Relaxed surfaces of Ag7CdIn4 (C2/m)

Miller indices refer to the conventional cell with roughly a = 19.3 Å, b = 4.7 Å, c = 5.6 Å, beta = 104.2°. A slab's termination, or an adsorbate's site, needn't be the most stable one. Unless it was free, the lattice is the bulk crystal's, which may come from another functional.

A (100) slab (7 Ag, 1 Cd and 4 In atoms), relaxed in RPBE with the first 4 atoms held:
12
Lattice="4.7882 0 0 0 5.781 0 0 0 22.6818" pbc="T T F"
In 0 2.252 10.216
In 2.394 4.472 10.884
Ag 0 5.776 12.004
Ag 2.394 1.781 12.234
Ag 0 1.951 7.392
Cd 2.394 0.441 7.777
Ag 2.394 3.346 8.134
Ag 0 4.948 8.914
Ag 0 3.107 13.378
Ag 2.394 4.838 13.775
In 0 0.24 14.981
In 2.394 2.223 15.206

A (100) slab (7 Ag, 1 Cd and 4 In atoms), relaxed in RPBE with the first 7 atoms held:
12
Lattice="4.7882 0 0 0 5.781 0 0 0 22.6818" pbc="T T F"
Ag 0 1.951 6.142
Cd 2.394 0.441 6.527
Ag 2.394 3.346 6.884
Ag 0 4.948 7.664
In 0 2.252 8.966
In 2.394 4.472 9.634
Ag 0 5.776 10.754
Ag 2.394 1.659 10.646
Ag 0 3.031 12.01
Ag 2.394 4.796 12.513
In 2.394 2.072 13.636
In 0 0.128 13.756

A (100) slab with H added as an adsorbate (14 Ag, 2 Cd, 1 H and 8 In atoms), relaxed in RPBE with the first 14 atoms held:
25
Lattice="4.7882 5.781 0 -4.7882 5.781 0 0 0 22.6818" pbc="T T F"
Ag 0 1.951 6.142
Ag 0 7.732 6.142
Cd -2.394 6.222 6.527
Cd 2.394 6.222 6.527
Ag -2.394 3.346 6.884
Ag 2.394 3.346 6.884
Ag 0 4.948 7.664
Ag 0 10.729 7.664
In 0 2.252 8.966
In 0 8.033 8.966
In -2.394 4.472 9.634
In 2.394 4.472 9.634
Ag 0 5.776 10.754
Ag 0 11.557 10.754
Ag 2.394 7.433 10.667
Ag -2.394 7.515 10.919
Ag -0.029 3.05 11.951
Ag 0.029 8.829 11.95
Ag -2.395 4.755 12.466
Ag 2.397 4.951 12.478
In 0.134 0.29 13.726
In -0.133 6.062 13.727
In 2.393 7.92 13.701
In -2.39 8.109 13.952
H 2.394 4.344 14.185

A (100) slab with H added as an adsorbate (14 Ag, 2 Cd, 1 H and 8 In atoms), relaxed in RPBE with the first 14 atoms held:
25
Lattice="4.7882 5.781 0 -4.7882 5.781 0 0 0 22.6818" pbc="T T F"
Ag 0 1.951 6.142
Ag 0 7.732 6.142
Cd -2.394 6.222 6.527
Cd 2.394 6.222 6.527
Ag -2.394 3.346 6.884
Ag 2.394 3.346 6.884
Ag 0 4.948 7.664
Ag 0 10.729 7.664
In 0 2.252 8.966
In 0 8.033 8.966
In -2.394 4.472 9.634
In 2.394 4.472 9.634
Ag 0 5.776 10.754
Ag 0 11.557 10.754
Ag -2.377 7.426 10.537
Ag 2.377 7.426 10.537
Ag -0.003 3.037 11.867
Ag -0.003 8.57 12.165
Ag -2.416 4.553 12.538
Ag 2.41 4.556 12.538
In -2.714 7.467 13.474
In 2.706 7.468 13.476
In -0.004 5.877 13.736
In -0.003 10.935 14.073
H -0.003 10.584 15.805

A (100) slab (14 Ag, 2 Cd and 8 In atoms), relaxed in RPBE with the first 14 atoms held:
24
Lattice="4.7882 5.781 0 -4.7882 5.781 0 0 0 22.6818" pbc="T T F"
Ag 0 1.951 6.142
Ag 0 7.732 6.142
Cd -2.394 6.222 6.527
Cd 2.394 6.222 6.527
Ag -2.394 3.346 6.884
Ag 2.394 3.346 6.884
Ag 0 4.948 7.664
Ag 0 10.729 7.664
In 0 2.252 8.966
In 0 8.033 8.966
In -2.394 4.472 9.634
In 2.394 4.472 9.634
Ag 0 5.776 10.754
Ag 0 11.557 10.754
Ag -2.398 7.447 10.666
Ag 2.398 7.447 10.666
Ag 0 3.036 12.009
Ag 0 8.809 12.01
Ag -2.396 4.8 12.506
Ag 2.396 4.8 12.506
In -2.401 7.863 13.645
In 2.401 7.863 13.644
In 0 0.127 13.769
In 0 5.905 13.768
